Relaxed structures from a DFT study of interstitial H near the interface of Si3N4 on the polar faces of GaN

They can include metastable forms and reference structures, such as a clean host or a free molecule. Learned potentials proposed many of the starting structures, and made any amorphous part.

A periodic cell (Ga75H22N146Si50, charge +1), relaxed in r2SCAN:
293
Lattice="11.4786 0 0 -0.4415 11.4701 0 -0.2932 -0.2245 23.9293" pbc="T T T"
H 7.252 10.301 0.027
N 10.164 1.235 0.446
N 0.033 6.632 0.554
N 9.187 4.408 0.692
N 1.69 0.436 0.834
N 6.995 1.969 0.793
N 3.844 2.719 0.843
N 0.765 3.57 0.843
N 6.134 4.984 0.772
N 2.169 8.86 0.838
N 10.542 9.639 0.789
N 4.305 11.095 0.785
N 3.059 5.78 0.857
N 8.307 7.358 0.933
N 5.267 8.082 0.898
N 7.421 10.407 1.016
Ga 8.737 2.5 1.264
Ga 9.236 10.975 1.328
Ga 0.408 1.679 1.369
Ga 5.697 3.173 1.42
Ga 10.952 4.873 1.435
Ga 4.751 6.266 1.423
Ga 1.791 7.034 1.379
Ga 10.134 7.848 1.363
Ga 0.845 10.189 1.395
Ga 6.534 0.278 1.455
Ga 3.373 0.905 1.464
Ga 2.589 4.092 1.474
Ga 7.847 5.564 1.471
Ga 3.92 9.341 1.501
Ga 7 8.617 1.568
N 0.359 1.744 3.341
N 8.799 2.508 3.274
N 10.97 4.836 3.349
N 10.109 7.851 3.318
N 9.223 10.942 3.303
N 6.536 0.201 3.405
N 3.475 0.952 3.409
N 5.657 3.263 3.374
N 2.573 4.007 3.412
N 7.878 5.553 3.387
N 4.816 6.32 3.388
N 1.696 7.093 3.357
N 3.912 9.368 3.417
N 0.818 10.128 3.365
N 7.005 8.616 3.469
Ga 1.684 0.454 3.997
Ga 10.095 1.241 3.999
Ga 7.015 1.999 3.969
Ga 3.904 2.738 4.035
Ga 0.807 3.512 4.006
Ga 9.212 4.271 3.992
Ga 6.104 5.034 4.027
Ga 3.027 5.81 3.994
Ga -0.049 6.606 4.025
Ga 8.354 7.339 4.025
Ga 2.124 8.867 4.028
Ga 10.535 9.652 3.984
Ga 7.458 10.431 4.013
Ga 5.231 8.087 4.064
Ga 4.346 11.161 4.061
N 7.01 1.991 5.937
N 9.217 4.278 5.94
N 10.532 9.651 5.942
N 1.69 0.461 5.967
N 10.096 1.228 5.961
N 3.904 2.747 5.983
N 0.812 3.513 5.96
N 6.117 5.036 5.967
N 3.024 5.809 5.955
N -0.064 6.586 5.969
N 8.346 7.348 5.964
N 5.229 8.099 5.996
N 2.132 8.879 5.975
N 7.457 10.418 5.963
N 4.345 11.164 6.004
Ga 6.562 0.212 6.603
Ga 3.448 0.969 6.626
Ga 0.383 1.735 6.63
Ga 8.766 2.496 6.592
Ga 5.676 3.247 6.597
Ga 2.579 4.027 6.605
Ga 10.982 4.792 6.597
Ga 7.887 5.557 6.569
Ga 4.786 6.304 6.605
Ga 1.714 7.09 6.6
Ga 10.106 7.882 6.607
Ga 7.006 8.628 6.58
Ga 3.897 9.374 6.616
Ga 0.812 10.155 6.627
Ga 9.219 10.915 6.613
N 8.762 2.5 8.545
N 5.67 3.24 8.548
N 10.995 4.795 8.55
N 7.883 5.569 8.506
N 1.719 7.093 8.542
N 6.999 8.63 8.524
N 6.55 0.198 8.564
N 3.448 0.971 8.582
N 0.393 1.731 8.604
N 2.579 4.022 8.564
N 4.79 6.292 8.552
N 10.112 7.908 8.557
N 3.894 9.36 8.556
N 0.821 10.155 8.601
N 9.218 10.913 8.574
Ga 9.207 4.304 9.131
Ga -0.051 6.605 9.143
Ga 8.337 7.358 9.124
Ga 5.237 8.086 9.142
Ga 10.09 1.231 9.198
Ga 6.996 1.982 9.19
Ga 3.901 2.755 9.216
Ga 0.835 3.518 9.243
Ga 6.131 5.021 9.157
Ga 3.015 5.805 9.2
Ga 2.137 8.863 9.226
Ga 7.447 10.4 9.185
Ga 4.321 11.145 9.174
Ga 1.712 0.448 9.289
Ga 10.549 9.684 9.284
N 8.348 7.381 11.042
N 10.069 1.245 11.14
N 9.2 4.343 11.058
N 6.144 4.99 11.109
N 3.007 5.805 11.148
N -0.056 6.639 11.066
N 5.247 8.051 11.081
N 4.279 11.097 11.113
N 6.996 1.961 11.162
N 3.9 2.761 11.175
N 0.828 3.53 11.245
N 2.148 8.836 11.188
N 7.434 10.395 11.155
N 1.727 0.435 11.284
N 10.559 9.747 11.322
Ga 6.482 0.153 11.709
Ga 8.777 2.565 11.697
Ga 10.962 4.871 11.651
Ga 7.872 5.625 11.712
Ga 4.799 6.254 11.702
Ga 10.094 7.903 11.73
Ga 7 8.591 11.702
Ga 3.935 9.286 11.749
Ga 5.675 3.223 11.773
Ga 1.68 7.053 11.818
Ga 3.505 0.971 11.856
Ga 0.352 1.716 11.858
Ga 2.604 4.055 11.915
Ga 9.13 11.002 11.86
Ga 0.93 10.108 12.008
H 0.205 1.524 13.397
N 6.092 -0.042 13.538
H 3.851 1.145 13.459
N 8.949 2.947 13.554
N 10.793 5.202 13.593
N 8.081 5.776 13.635
N 5.008 6.099 13.602
N 9.998 7.824 13.636
N 6.982 8.283 13.596
N 2.949 4.261 13.794
N 1.406 7.122 13.751
N 4.059 8.675 13.753
N 9.018 -0.014 13.932
N 5.576 3.134 13.859
H -0.012 4.537 14
N 1.57 9.809 13.973
H 6.547 3.372 14.094
Si 9.146 4.569 14.078
Si 8.398 7.418 14.14
H 4.269 9.616 14.123
Si 5.495 7.605 14.193
Si 4.558 4.64 14.345
Si -0.217 6.839 14.255
H 0.43 2.654 14.433
Si 5.556 1.304 14.536
Si 2.39 8.333 14.484
H 9.312 10.955 14.475
Si 6.948 11.163 14.608
Si 8.814 1.701 14.702
N 0.545 3.376 15.154
N 7.229 1.362 15.256
Si 2.177 3.874 15.251
Si 0.894 10.584 15.263
N 1.515 0.79 15.514
N 9.198 4.32 15.749
N 10.67 10.624 15.698
N 3.365 2.719 15.848
N 4.644 0.434 15.904
N 10.076 1.813 15.912
N 5.696 7.637 15.909
N 8.463 7.859 15.854
N 6.589 10.169 15.929
N -0.388 6.788 16.027
N 4.704 4.821 16.081
Si 10.595 3.429 16.157
N 2.803 8.041 16.187
Si -0.11 0.795 16.278
Si 3.018 1.158 16.284
H 9.033 5.105 16.362
N 1.951 5.232 16.385
Si 7.032 8.586 16.441
Si 9.781 7.584 16.891
Si 4.381 7.912 16.904
N 1.296 10.021 16.923
Si 5.28 10.866 16.915
H 6.414 2.046 17.049
Si 4.537 3.329 16.974
Si 0.473 5.669 17.083
Si 3.449 5.38 17.192
Si -0.358 10.207 17.317
N 4.271 9.567 17.547
N 11.071 4.192 17.599
Si 2.551 9.189 17.607
N 5.695 2.35 17.713
H 6.816 6.019 17.842
N 2.591 1.34 17.932
N -0.144 0.319 18.013
N 10.347 8.892 17.964
N 9.396 6.439 18.098
N 4.062 6.682 18.101
H 0.544 7.715 18.085
N 6.86 0.118 18.173
N 3.493 3.994 18.194
N 7.1 8.761 18.156
H 2.037 0.605 18.345
N 0.606 6.81 18.554
H 8.732 2.158 18.725
Si 7.922 5.984 18.809
Si 2.677 2.72 18.936
Si 7.373 10.359 18.882
Si 5.917 1.272 19.147
N 9.663 2.215 19.131
Si 10.085 3.887 19.056
Si 10.371 0.689 19.432
N 8.392 4.436 19.37
Si 10.527 6.527 19.395
N 2.094 8.833 19.355
N 8.984 10.672 19.503
Si 6.509 8.127 19.724
Si 10.11 9.311 19.671
Si 4.307 6.264 19.813
N 4.979 -0.07 19.951
N 1.303 3.023 19.969
N 11.01 5.018 20.017
N 3.826 2.298 20.116
Si 1.666 7.287 20.078
N 5.444 4.895 20.159
N 2.569 5.846 20.281
N 7.507 6.863 20.254
N 9.907 7.782 20.343
N 4.899 7.915 20.269
N 6.645 9.754 20.321
N 6.415 2.469 20.364
N 2.148 0.324 20.512
Si 7.135 4.026 20.455
Si 1.158 4.638 20.636
N -0.025 9.891 20.622
Si 1.72 10.077 20.603
Si 3.785 0.743 20.799
Si 4.909 3.364 20.757
Si 4.787 9.742 20.808
N 10.995 0.93 21.145
Si 1.134 1.596 21.067
H -0.383 10.711 21.134
Si 8.691 7.37 21.492
N 0.719 7.379 21.605
H 0.187 8.251 21.56
N 3.139 9.871 21.679
Si 7.26 10.099 21.926
N 8.365 0.287 22.148
N 7.369 4.299 22.185
N 0.77 4.828 22.326
N 8.207 8.75 22.326
N 4.524 3.636 22.411
N 9.558 6.017 22.353
N 5.53 10.147 22.405
H 7.567 0.825 22.51
N 4.084 0.939 22.474
Si 9.805 1.256 22.518
N 1.683 2.306 22.541
N 10.127 3.035 22.516
H 5.503 6.116 22.562
Si -0.163 6.231 22.684
Si 8.973 4.389 22.853
Si 5.79 4.721 22.957
Si 4.055 10.829 22.971
Si 3.437 2.406 23.056
Si 0.384 3.348 23.056
H 1.936 8.635 23.747
H 10.179 9.401 23.698
H 5.012 7.911 23.808
H 7.954 7.287 23.853

A periodic cell (Ga75H22N146Si50, charge -1), relaxed in r2SCAN:
293
Lattice="11.4786 0 0 -0.4415 11.4701 0 -0.2932 -0.2245 23.9293" pbc="T T T"
H 7.224 10.235 0.009
N 10.139 1.21 0.434
N 9.133 4.339 0.709
N 4.27 11.055 0.744
N 1.657 0.381 0.848
N 6.955 1.929 0.799
N 3.82 2.693 0.832
N 0.736 3.53 0.846
N 6.102 4.957 0.77
N -0.086 6.466 0.826
N 3.008 5.75 0.916
N 5.236 8.047 0.891
N 2.117 8.799 0.926
N 10.503 9.591 0.879
N 8.279 7.322 0.966
N 7.386 10.369 0.998
Ga 8.701 2.452 1.243
Ga 0.386 1.645 1.338
Ga 9.211 10.932 1.291
Ga 6.492 0.23 1.423
Ga 3.346 0.867 1.429
Ga 5.665 3.144 1.407
Ga 4.712 6.236 1.417
Ga 1.714 6.983 1.443
Ga 10.106 7.802 1.448
Ga 0.808 10.13 1.425
Ga 2.547 4.049 1.479
Ga 10.887 4.759 1.519
Ga 7.821 5.524 1.477
Ga 3.864 9.298 1.459
Ga 6.968 8.582 1.558
N 0.331 1.708 3.334
N 8.763 2.468 3.273
N 9.187 10.911 3.296
N 6.502 0.163 3.386
N 3.451 0.919 3.391
N 5.629 3.232 3.369
N 2.541 3.963 3.425
N 10.927 4.762 3.427
N 7.848 5.516 3.4
N 4.789 6.288 3.393
N 1.66 7.045 3.426
N 10.067 7.816 3.397
N 3.883 9.335 3.4
N 0.786 10.101 3.408
N 6.972 8.584 3.466
Ga 6.983 1.959 3.945
Ga 1.659 0.425 3.982
Ga 10.066 1.204 3.981
Ga 3.878 2.699 4.021
Ga 0.78 3.46 4.024
Ga 9.166 4.22 4.013
Ga 6.073 5.001 4.02
Ga 3.001 5.768 3.994
Ga -0.089 6.554 4.048
Ga 8.311 7.305 4.038
Ga 5.197 8.061 4.048
Ga 2.098 8.833 4.024
Ga 10.498 9.628 3.991
Ga 7.429 10.401 3.993
Ga 4.315 11.123 4.038
N 6.984 1.962 5.923
N 1.669 0.439 5.961
N 10.072 1.202 5.954
N 3.884 2.717 5.975
N 0.792 3.48 5.976
N 9.183 4.247 5.959
N 6.091 5.008 5.963
N 3.005 5.775 5.96
N -0.093 6.553 5.994
N 8.311 7.32 5.977
N 5.203 8.073 5.988
N 2.111 8.853 5.978
N 10.503 9.63 5.953
N 7.43 10.394 5.952
N 4.321 11.137 5.988
Ga 6.536 0.186 6.585
Ga 3.427 0.942 6.611
Ga 0.359 1.704 6.624
Ga 8.738 2.462 6.584
Ga 5.654 3.219 6.583
Ga 2.561 3.996 6.6
Ga 10.957 4.758 6.595
Ga 7.856 5.529 6.568
Ga 4.764 6.278 6.593
Ga 1.693 7.061 6.585
Ga 10.078 7.858 6.598
Ga 6.977 8.608 6.569
Ga 3.874 9.351 6.602
Ga 0.79 10.132 6.609
Ga 9.191 10.893 6.603
N 6.531 0.182 8.55
N 8.742 2.48 8.536
N 5.654 3.223 8.536
N 10.977 4.771 8.546
N 7.861 5.551 8.502
N 4.777 6.275 8.54
N 1.706 7.073 8.528
N 10.092 7.892 8.548
N 6.981 8.618 8.513
N 3.881 9.345 8.541
N 3.432 0.952 8.567
N 0.373 1.711 8.595
N 2.566 4.001 8.558
N 0.803 10.137 8.583
N 9.196 10.899 8.563
Ga 9.188 4.286 9.117
Ga 6.112 5.003 9.149
Ga -0.067 6.588 9.119
Ga 8.317 7.342 9.104
Ga 5.221 8.07 9.124
Ga 10.071 1.215 9.187
Ga 6.978 1.965 9.178
Ga 3.886 2.733 9.205
Ga 0.821 3.497 9.232
Ga 3.002 5.787 9.183
Ga 2.121 8.847 9.2
Ga 7.428 10.388 9.175
Ga 4.304 11.129 9.162
Ga 1.694 0.429 9.271
Ga 10.531 9.671 9.264
N 9.187 4.338 11.038
N -0.065 6.631 11.037
N 8.333 7.371 11.016
N 10.055 1.241 11.124
N 6.986 1.957 11.144
N 6.132 4.979 11.1
N 3.001 5.797 11.125
N 5.241 8.042 11.057
N 7.423 10.393 11.142
N 4.27 11.091 11.098
N 1.71 0.426 11.249
N 3.891 2.746 11.156
N 0.822 3.52 11.228
N 2.142 8.829 11.152
N 10.547 9.743 11.291
Ga 10.954 4.862 11.626
Ga 6.468 0.153 11.697
Ga 8.767 2.563 11.682
Ga 7.862 5.621 11.701
Ga 4.789 6.251 11.687
Ga 10.082 7.897 11.692
Ga 6.993 8.585 11.679
Ga 3.928 9.28 11.723
Ga 0.343 1.706 11.838
Ga 5.66 3.212 11.76
Ga 1.672 7.049 11.784
Ga 3.481 0.957 11.853
Ga 2.603 4.046 11.897
Ga 9.123 10.998 11.851
Ga 0.923 10.1 11.977
H 3.747 1.115 13.428
H 0.195 1.514 13.374
N 6.106 0.007 13.53
N 8.949 2.962 13.529
N 10.792 5.208 13.548
N 8.081 5.784 13.616
N 5.014 6.114 13.581
N 9.993 7.835 13.585
N 6.991 8.292 13.567
N 1.404 7.146 13.701
N 4.07 8.695 13.705
N 5.589 3.14 13.845
N 2.968 4.271 13.759
N 9.039 0.006 13.9
N 1.57 9.838 13.904
H -0.015 4.55 13.977
H 6.563 3.389 14.057
Si 9.154 4.584 14.061
Si 8.407 7.429 14.124
H 4.276 9.632 14.086
Si -0.222 6.85 14.207
Si 5.507 7.62 14.17
Si 4.567 4.655 14.332
H 0.439 2.674 14.416
Si 2.39 8.359 14.434
H 9.336 10.98 14.457
Si 5.611 1.342 14.562
Si 6.977 11.184 14.582
Si 8.846 1.724 14.686
N 0.551 3.417 15.112
Si 2.185 3.903 15.22
Si 0.894 10.642 15.183
N 7.269 1.381 15.252
N 1.524 0.846 15.458
N 10.676 10.665 15.637
N 9.207 4.334 15.728
N 3.381 2.755 15.819
N 8.489 7.865 15.829
N 4.674 0.488 15.887
N 10.101 1.845 15.884
N -0.402 6.776 15.934
N 5.724 7.657 15.878
N 6.638 10.19 15.896
N 4.727 4.846 16.06
N 2.835 8.088 16.113
Si 10.617 3.464 16.152
Si -0.094 0.821 16.257
Si 3.017 1.202 16.265
H 9.046 5.122 16.341
N 1.98 5.268 16.311
Si 7.067 8.601 16.422
N 1.317 10.085 16.802
Si 9.832 7.585 16.863
Si 4.401 7.946 16.86
Si 5.33 10.902 16.88
H 6.444 2.104 17.041
Si 4.543 3.36 16.962
Si 0.51 5.737 17.037
Si 3.453 5.412 17.159
Si -0.331 10.21 17.258
N 4.313 9.614 17.438
Si 2.582 9.276 17.476
N -0.374 4.213 17.577
N 5.709 2.386 17.695
H 6.884 6.054 17.849
N 2.562 1.412 17.905
N 10.349 8.917 17.902
N -0.123 0.325 17.968
N 6.895 0.15 18.143
N 9.46 6.453 18.078
N 4.051 6.726 18.065
N 7.127 8.788 18.13
N 3.498 4.033 18.166
H 2.032 0.668 18.333
N 0.664 6.753 18.395
H 8.8 2.188 18.686
Si 8.002 6.01 18.811
Si 2.666 2.785 18.939
Si 7.409 10.384 18.857
Si 5.935 1.296 19.122
N 9.72 2.235 19.116
Si 10.137 3.925 19.06
N 2.215 8.959 19.154
Si 10.679 6.573 19.33
Si 10.407 0.691 19.411
N 8.416 4.442 19.358
N 9.02 10.675 19.474
Si 1.754 7.33 19.581
Si 10.155 9.29 19.619
Si 6.562 8.144 19.708
Si 4.324 6.291 19.806
N 4.997 -0.038 19.907
N 1.325 3.111 20.006
N 3.843 2.321 20.079
N 5.463 4.915 20.148
N 11.004 5.059 20.05
N 2.612 5.93 20.225
N 7.569 6.894 20.242
N 4.947 7.934 20.227
N 6.427 2.485 20.342
N 9.994 7.768 20.335
N 6.667 9.784 20.288
Si 7.149 4.046 20.434
N 2.155 0.357 20.487
N 0.035 9.911 20.478
Si 1.757 10.076 20.487
Si 4.92 3.38 20.737
Si 1.151 4.774 20.69
H 0.857 7.538 20.713
Si 3.791 0.76 20.764
Si 4.81 9.758 20.758
N 11.017 0.947 21.132
Si 1.147 1.642 21.057
H -0.32 10.676 21.065
Si 8.761 7.386 21.5
N 3.162 9.885 21.587
H 0.044 8.419 21.94
Si 7.277 10.112 21.9
N 8.373 0.31 22.109
N 7.345 4.267 22.181
N 8.206 8.766 22.298
H 7.566 0.858 22.427
N 4.514 3.638 22.395
N 0.714 4.978 22.388
N 9.471 6.006 22.449
N 5.535 10.165 22.368
N 4.068 0.941 22.45
Si 9.818 1.267 22.491
N 1.675 2.368 22.539
N 10.124 3.048 22.519
H 5.504 6.11 22.572
N 0.178 7.918 22.799
Si 8.942 4.378 22.862
Si 5.784 4.708 22.949
Si 4.038 10.815 22.918
Si 3.421 2.41 23.037
Si 0.374 3.437 23.046
Si -0.319 6.369 22.962
H 4.985 7.863 23.8
H 1.591 8.466 23.836
H 10.327 9.202 23.796
H 7.98 7.222 23.881

A periodic cell (Ga75H22N146Si50, charge -1), relaxed in r2SCAN:
293
Lattice="11.4786 0 0 -0.4415 11.4701 0 -0.2932 -0.2245 23.9293" pbc="T T T"
H 7.229 10.321 0.02
N 10.145 1.214 0.457
N 0.01 6.604 0.564
N 9.163 4.382 0.694
N 1.673 0.419 0.85
N 6.98 1.956 0.802
N 3.823 2.701 0.844
N 0.745 3.554 0.842
N 6.112 4.971 0.765
N 2.153 8.844 0.826
N 10.524 9.62 0.778
N 4.292 11.083 0.783
N 3.042 5.766 0.868
N 8.288 7.344 0.924
N 5.249 8.069 0.886
N 7.405 10.396 1.011
Ga 8.727 2.483 1.249
Ga 10.118 7.824 1.343
Ga 9.221 10.961 1.313
Ga 6.515 0.265 1.445
Ga 0.389 1.667 1.356
Ga 5.676 3.162 1.402
Ga 10.931 4.858 1.421
Ga 4.738 6.253 1.406
Ga 1.766 7.018 1.359
Ga 0.827 10.168 1.378
Ga 3.362 0.89 1.451
Ga 2.566 4.074 1.458
Ga 7.83 5.548 1.451
Ga 6.985 8.606 1.544
Ga 3.903 9.33 1.482
N 0.348 1.736 3.336
N 8.789 2.498 3.269
N 10.958 4.825 3.342
N 1.685 7.085 3.347
N 10.098 7.841 3.306
N 9.214 10.932 3.293
N 6.526 0.192 3.399
N 3.467 0.943 3.402
N 5.646 3.255 3.364
N 2.562 3.997 3.403
N 7.867 5.544 3.374
N 4.808 6.312 3.377
N 3.902 9.359 3.403
N 0.807 10.116 3.355
N 6.995 8.608 3.452
Ga 1.674 0.446 3.978
Ga 10.085 1.232 3.987
Ga 7.006 1.993 3.953
Ga 3.894 2.731 4.021
Ga 0.796 3.504 3.993
Ga 9.202 4.261 3.978
Ga 6.096 5.025 4.011
Ga 3.017 5.802 3.972
Ga -0.059 6.596 4.008
Ga 8.344 7.33 4.005
Ga 5.223 8.079 4.045
Ga 2.115 8.857 4.012
Ga 10.524 9.641 3.968
Ga 7.451 10.423 3.995
Ga 4.337 11.153 4.047
N 7.008 1.991 5.924
N 0.809 3.511 5.947
N 9.215 4.275 5.928
N 3.021 5.805 5.936
N 8.344 7.343 5.945
N 10.527 9.649 5.926
N 7.455 10.417 5.946
N 1.686 0.46 5.951
N 10.092 1.226 5.95
N 3.902 2.746 5.97
N 6.116 5.032 5.951
N -0.066 6.583 5.954
N 5.228 8.096 5.979
N 2.13 8.877 5.959
N 4.343 11.162 5.989
Ga 6.562 0.212 6.586
Ga 3.445 0.969 6.611
Ga 0.379 1.735 6.619
Ga 8.764 2.495 6.584
Ga 5.674 3.245 6.588
Ga 2.577 4.025 6.594
Ga 10.98 4.789 6.583
Ga 7.885 5.553 6.556
Ga 4.785 6.297 6.585
Ga 1.714 7.086 6.582
Ga 10.104 7.88 6.59
Ga 7.008 8.627 6.56
Ga 3.896 9.373 6.598
Ga 0.808 10.155 6.607
Ga 9.216 10.915 6.602
N 6.558 0.206 8.543
N 8.767 2.508 8.535
N 5.674 3.243 8.538
N 2.583 4.026 8.549
N 11.001 4.797 8.531
N 7.889 5.57 8.49
N 4.798 6.287 8.527
N 1.727 7.094 8.521
N 10.118 7.913 8.536
N 7.011 8.636 8.498
N 3.904 9.366 8.533
N 3.451 0.979 8.562
N 0.393 1.74 8.589
N 0.822 10.16 8.572
N 9.221 10.922 8.559
Ga 9.218 4.312 9.128
Ga -0.046 6.607 9.125
Ga 8.345 7.36 9.107
Ga 5.25 8.082 9.108
Ga 10.093 1.239 9.198
Ga 7.002 1.987 9.186
Ga 3.903 2.76 9.215
Ga 0.841 3.525 9.243
Ga 6.14 5.023 9.155
Ga 3.025 5.806 9.189
Ga 2.14 8.872 9.198
Ga 7.45 10.407 9.174
Ga 4.329 11.157 9.154
Ga 1.712 0.455 9.271
Ga 10.553 9.692 9.272
N 9.224 4.361 11.048
N -0.045 6.647 11.039
N 8.363 7.384 11.016
N 5.277 8.043 11.029
N 10.074 1.261 11.136
N 6.163 4.992 11.104
N 3.025 5.812 11.131
N 2.162 8.858 11.144
N 7.438 10.409 11.136
N 4.296 11.119 11.083
N 1.725 0.449 11.24
N 7.009 1.974 11.15
N 3.906 2.772 11.168
N 0.845 3.547 11.236
N 10.566 9.762 11.293
Ga 6.488 0.169 11.712
Ga 8.788 2.592 11.703
Ga 10.985 4.887 11.674
Ga 7.894 5.634 11.724
Ga 4.816 6.262 11.696
Ga 10.108 7.915 11.706
Ga 7.018 8.597 11.677
Ga 3.968 9.298 11.677
Ga 5.68 3.225 11.774
Ga 1.694 7.073 11.777
Ga 3.495 0.974 11.853
Ga 0.366 1.73 11.858
Ga 2.619 4.07 11.939
Ga 9.133 11.013 11.866
Ga 0.943 10.13 11.995
H 3.738 1.114 13.429
H 0.25 1.555 13.393
N 6.105 -0.001 13.542
N 8.942 2.995 13.548
N 10.841 5.244 13.603
N 8.12 5.801 13.633
N 5.036 6.113 13.594
N 10.021 7.856 13.599
N 7.02 8.302 13.562
N 4.133 8.731 13.603
N 1.439 7.195 13.685
N 2.967 4.303 13.814
N 9.025 -0.012 13.898
N 5.589 3.134 13.852
N 1.581 9.883 13.914
H 4.349 9.659 14.003
H 6.564 3.376 14.075
H 0.012 4.578 14.07
Si 9.197 4.608 14.112
Si 8.433 7.447 14.134
Si -0.172 6.908 14.231
Si 5.529 7.632 14.16
Si 4.585 4.654 14.359
Si 2.468 8.423 14.357
H 0.486 2.694 14.532
H 9.328 10.98 14.46
Si 5.611 1.326 14.583
Si 6.968 11.175 14.614
Si 8.848 1.726 14.679
N 0.563 3.459 15.204
N 7.27 1.378 15.263
Si 2.174 3.963 15.293
Si 0.893 10.594 15.258
N 1.497 0.803 15.525
N 10.667 10.622 15.692
N 10.108 1.816 15.823
N 9.295 4.384 15.766
N 8.511 7.883 15.839
N 4.654 0.462 15.906
N 3.352 2.751 15.854
N 5.76 7.644 15.868
N 3.031 8.234 15.935
N 6.599 10.18 15.931
N -0.291 6.978 15.999
N 4.786 4.79 16.092
Si -0.136 0.794 16.307
Si 2.998 1.183 16.279
Si 10.625 3.43 16.27
H 9.105 5.122 16.432
N 2.048 5.381 16.384
Si 7.075 8.592 16.432
Si 4.436 7.972 16.841
Si 9.81 7.578 16.915
N 1.293 9.998 16.892
Si 5.263 10.849 16.938
Si 4.547 3.303 16.986
H 6.435 2.039 17.097
Si 0.94 6.467 17.094
Si 3.549 5.388 17.198
Si -0.366 10.174 17.313
H 1.79 7.634 17.415
Si 2.498 9.082 17.593
N 4.274 9.56 17.601
N 5.696 2.327 17.743
N 10.967 3.72 17.814
H 6.767 6.002 17.808
N 2.585 1.346 17.93
N -0.206 0.285 18.028
N 9.365 6.359 18.029
N 10.328 8.873 17.966
N 4.102 6.728 18.06
N 7.09 8.735 18.148
N 6.862 0.095 18.2
N 3.497 3.993 18.189
H 2.058 0.595 18.349
H 8.617 1.943 18.73
Si 7.889 5.924 18.754
N 0.521 6.66 18.753
Si 2.644 2.729 18.934
Si 7.371 10.315 18.899
Si 9.952 3.665 19.12
Si 5.91 1.245 19.18
N 8.28 4.363 19.327
N 9.393 2.016 19.386
Si 10.478 6.327 19.362
N 2.091 8.829 19.386
Si 10.305 0.592 19.481
N 8.975 10.556 19.555
Si 6.48 8.084 19.707
Si 10.117 9.194 19.672
Si 4.236 6.28 19.823
N 4.966 -0.088 19.972
N 1.302 2.992 20.003
Si 1.551 7.266 20.039
N 3.781 2.28 20.121
N 10.801 4.836 20.134
N 5.382 4.887 20.177
N 7.472 6.809 20.218
N 2.546 5.868 20.288
N 9.886 7.654 20.308
N 4.876 7.901 20.286
N 6.613 9.711 20.321
N 6.35 2.452 20.405
Si 7.064 4.014 20.447
N 2.125 0.284 20.516
Si 1.033 4.605 20.592
N -0.048 9.825 20.649
Si 1.701 10.031 20.61
Si 3.756 0.723 20.796
Si 4.849 3.354 20.763
Si 4.764 9.706 20.808
Si 1.117 1.561 21.068
N 10.989 0.878 21.179
H -0.422 10.634 21.16
Si 8.668 7.311 21.455
H 0.133 8.219 21.608
N 0.682 7.359 21.658
N 3.126 9.852 21.705
Si 7.249 10.043 21.916
N 8.357 0.227 22.172
N 7.332 4.281 22.187
N 0.743 4.801 22.323
N 8.185 8.686 22.314
N 4.481 3.626 22.426
N 9.512 5.992 22.398
N 5.522 10.118 22.416
H 7.547 0.776 22.484
N 4.061 0.922 22.477
Si 9.788 1.224 22.501
N 10.095 2.997 22.541
N 1.651 2.265 22.561
H 5.466 6.109 22.571
Si -0.195 6.204 22.671
Si 8.943 4.363 22.841
Si 5.758 4.709 22.941
Si 3.403 2.386 23.049
Si 0.358 3.325 23.046
Si 4.042 10.809 22.958
H 1.914 8.612 23.732
H 10.16 9.378 23.686
H 7.951 7.277 23.84
H 4.995 7.903 23.795
